Relaxed structures from a DFT study of these cases:
- interstitial He in Mo (Im-3m)
- a neutral Mo vacancy in Mo (Im-3m)
- He trapped at a vacancy in Mo (Im-3m)
- He migration by the interstitial mechanism in Mo (Im-3m)

They can include metastable forms, forms that only their symmetry keeps from distorting, and reference structures, such as a clean host or a free molecule. Many lattices were held, and may come from another functional. Learned potentials proposed many of the starting structures, and made any amorphous part.

A supercell (1 He and 108 Mo atoms), relaxed in r2SCAN:
109
Lattice="0 -9.4642 -9.4642 9.4642 -9.4642 0 -9.4642 -9.4642 0" pbc="T T T"
He 0.002 -26.816 -8.636
Mo -1.584 -23.657 -7.884
Mo 1.583 -23.657 -7.884
Mo -4.728 -20.507 -7.884
Mo -1.578 -20.506 -7.888
Mo 1.576 -20.506 -7.888
Mo 4.727 -20.507 -7.884
Mo -4.701 -17.351 -7.885
Mo -1.572 -17.351 -7.886
Mo 1.571 -17.351 -7.886
Mo 4.701 -17.351 -7.886
Mo -4.728 -14.196 -7.884
Mo -1.578 -14.196 -7.888
Mo 1.576 -14.196 -7.888
Mo 4.727 -14.196 -7.884
Mo -1.584 -11.045 -7.883
Mo 1.583 -11.045 -7.883
Mo -7.732 -17.351 -7.801
Mo 7.73 -17.351 -7.801
Mo -0.001 -22.08 -6.312
Mo -3.152 -18.931 -6.307
Mo 0 -18.929 -6.316
Mo 3.151 -18.931 -6.307
Mo -6.294 -15.77 -6.297
Mo -3.153 -15.771 -6.307
Mo 0 -15.773 -6.316
Mo 3.152 -15.771 -6.307
Mo 6.293 -15.77 -6.297
Mo -6.31 -12.624 -6.313
Mo -3.155 -12.614 -6.313
Mo -0.001 -12.622 -6.312
Mo 3.154 -12.614 -6.313
Mo 6.309 -12.624 -6.313
Mo -3.171 -9.468 -6.297
Mo -0.001 -9.478 -6.293
Mo 3.17 -9.468 -6.296
Mo 0 -6.296 -6.295
Mo -1.577 -20.509 -4.735
Mo 1.576 -20.509 -4.735
Mo -4.726 -17.351 -4.726
Mo -1.577 -17.351 -4.732
Mo 1.576 -17.351 -4.732
Mo 4.725 -17.351 -4.726
Mo -7.884 -14.199 -4.73
Mo -4.729 -14.192 -4.726
Mo -1.577 -14.193 -4.735
Mo 1.576 -14.193 -4.735
Mo 4.728 -14.192 -4.726
Mo 7.884 -14.199 -4.73
Mo -4.737 -11.046 -4.726
Mo -1.581 -11.04 -4.73
Mo 1.58 -11.04 -4.73
Mo 4.736 -11.046 -4.726
Mo -1.58 -7.887 -4.709
Mo 1.579 -7.887 -4.708
Mo -0.001 -18.928 -3.182
Mo 3.152 -18.931 -3.157
Mo -3.153 -15.771 -3.156
Mo 0 -15.774 -3.182
Mo 3.152 -15.772 -3.157
Mo -6.309 -12.622 -3.161
Mo -3.157 -12.616 -3.161
Mo -0.001 -12.613 -3.16
Mo 3.155 -12.617 -3.161
Mo 6.307 -12.622 -3.161
Mo -3.159 -9.463 -3.152
Mo -0.001 -9.463 -3.156
Mo 3.158 -9.463 -3.152
Mo 6.311 -9.466 -3.157
Mo -3.158 -6.31 -3.152
Mo -0.001 -6.31 -3.156
Mo 3.157 -6.31 -3.153
Mo -0.001 -3.161 -3.16
Mo -1.592 -17.352 -1.591
Mo 1.59 -17.352 -1.591
Mo -4.73 -14.196 -1.574
Mo -1.582 -14.182 -1.589
Mo 1.581 -14.182 -1.59
Mo 4.729 -14.196 -1.575
Mo -7.883 -11.056 -1.59
Mo 7.883 -11.056 -1.589
Mo -4.735 -11.042 -1.575
Mo -1.579 -11.04 -1.58
Mo 1.579 -11.039 -1.58
Mo 4.734 -11.042 -1.575
Mo -4.728 -7.887 -1.577
Mo -1.577 -7.887 -1.573
Mo 1.576 -7.887 -1.573
Mo 4.726 -7.887 -1.577
Mo -1.58 -4.734 -1.58
Mo 1.579 -4.734 -1.58
Mo -0.001 -15.638 -0.091
Mo -0.001 -0.136 -0.091
Mo 3.162 -15.768 -0.005
Mo -3.156 -12.616 -0.004
Mo -0.001 -12.595 -0.001
Mo 3.155 -12.616 -0.004
Mo 6.308 -12.622 -0.004
Mo -6.302 -9.47 -0.005
Mo -3.155 -9.465 0
Mo -0.001 -9.46 -0.003
Mo 3.154 -9.465 0
Mo 6.3 -9.47 -0.005
Mo -3.155 -6.308 0
Mo -0.001 -6.314 -0.003
Mo 3.154 -6.309 0
Mo 6.3 -6.304 -0.005
Mo -0.001 -3.179 -0.001
Mo 3.155 -3.158 -0.004

A supercell (1 He and 107 Mo atoms), relaxed in r2SCAN:
108
Lattice="0 -9.4642 -9.4642 9.4642 -9.4642 0 -9.4642 -9.4642 0" pbc="T T T"
Mo -1.578 -23.656 -7.887
Mo 1.577 -23.656 -7.886
Mo -4.726 -20.505 -7.887
Mo -1.577 -20.506 -7.887
Mo 1.577 -20.505 -7.887
Mo 4.725 -20.505 -7.887
Mo -4.726 -17.351 -7.887
Mo -1.578 -17.352 -7.887
Mo 1.577 -17.351 -7.887
Mo 4.726 -17.352 -7.887
Mo -7.881 -17.349 -7.88
Mo 7.879 -17.349 -7.88
Mo -4.733 -14.196 -7.892
Mo -1.578 -14.201 -7.887
Mo 1.577 -14.2 -7.887
Mo 4.732 -14.196 -7.892
Mo -1.583 -11.044 -7.88
Mo 1.584 -11.043 -7.88
Mo 0 -22.084 -6.306
Mo -3.156 -18.928 -6.308
Mo 0 -18.928 -6.306
Mo 3.156 -18.928 -6.308
Mo -6.324 -15.787 -6.323
Mo -3.163 -15.765 -6.302
Mo 0 -15.772 -6.306
Mo 3.162 -15.765 -6.302
Mo 6.323 -15.787 -6.324
Mo -6.302 -12.627 -6.302
Mo -3.141 -12.605 -6.324
Mo 0 -12.614 -6.315
Mo 3.14 -12.606 -6.324
Mo 6.302 -12.627 -6.302
Mo -3.152 -9.464 -6.313
Mo -0.001 -9.463 -6.326
Mo 3.151 -9.464 -6.313
Mo 0 -6.315 -6.315
Mo -1.578 -20.505 -4.738
Mo 1.577 -20.506 -4.738
Mo -4.732 -17.357 -4.732
Mo -1.578 -17.351 -4.738
Mo 1.577 -17.352 -4.739
Mo 4.732 -17.356 -4.732
Mo -7.893 -14.196 -4.732
Mo -4.733 -14.196 -4.732
Mo -1.573 -14.196 -4.732
Mo 1.571 -14.197 -4.732
Mo 4.732 -14.196 -4.732
Mo 7.892 -14.197 -4.732
Mo -4.732 -11.036 -4.732
Mo -1.577 -11.041 -4.725
Mo 1.577 -11.041 -4.725
Mo 4.732 -11.037 -4.732
Mo -1.578 -7.887 -4.726
Mo 1.577 -7.887 -4.725
Mo -6.302 -15.765 -3.162
Mo 6.302 -15.765 -3.162
Mo -3.162 -12.627 -3.162
Mo 0 -12.62 -3.158
Mo 3.162 -12.627 -3.162
Mo -6.313 -9.464 -3.151
Mo -3.156 -9.464 -3.156
Mo 0 -9.464 -3.159
Mo 3.156 -9.464 -3.156
Mo 6.312 -9.464 -3.151
Mo 0 -6.308 -3.158
Mo 0 -18.929 -3.139
Mo -3.141 -15.787 -3.14
Mo 0 -15.779 -3.149
Mo 3.14 -15.786 -3.141
Mo -6.324 -12.606 -3.14
Mo 6.324 -12.606 -3.14
Mo 0 -3.149 -3.149
Mo 1.584 -17.35 -1.584
Mo -1.585 -17.348 -1.584
Mo -4.732 -14.196 -1.572
Mo -1.578 -14.192 -1.578
Mo 1.577 -14.192 -1.577
Mo 4.732 -14.197 -1.572
Mo -7.88 -11.044 -1.583
Mo -4.726 -11.041 -1.577
Mo -1.578 -11.041 -1.577
Mo 1.577 -11.041 -1.577
Mo 4.726 -11.041 -1.577
Mo 7.88 -11.044 -1.584
Mo -4.726 -7.888 -1.577
Mo -1.577 -7.886 -1.577
Mo 1.577 -7.887 -1.577
Mo 4.726 -7.887 -1.577
Mo -1.578 -4.736 -1.577
Mo 1.577 -4.736 -1.577
Mo 0 -15.788 0.001
Mo -3.158 -12.62 0
Mo 0 -12.622 0
Mo 3.158 -12.62 0
Mo -6.327 -9.463 0.001
Mo -3.159 -9.464 0
Mo -0.001 -9.465 0
Mo 3.157 -9.464 0
Mo 6.325 -9.464 0
He 9.459 -9.47 -0.004
Mo -6.316 -6.315 0
Mo -3.158 -6.308 0
Mo 0 -6.309 0
Mo 3.158 -6.308 0
Mo 6.315 -6.314 0
Mo -3.15 -3.15 0
Mo 0 -3.144 0
Mo 3.149 -3.149 0
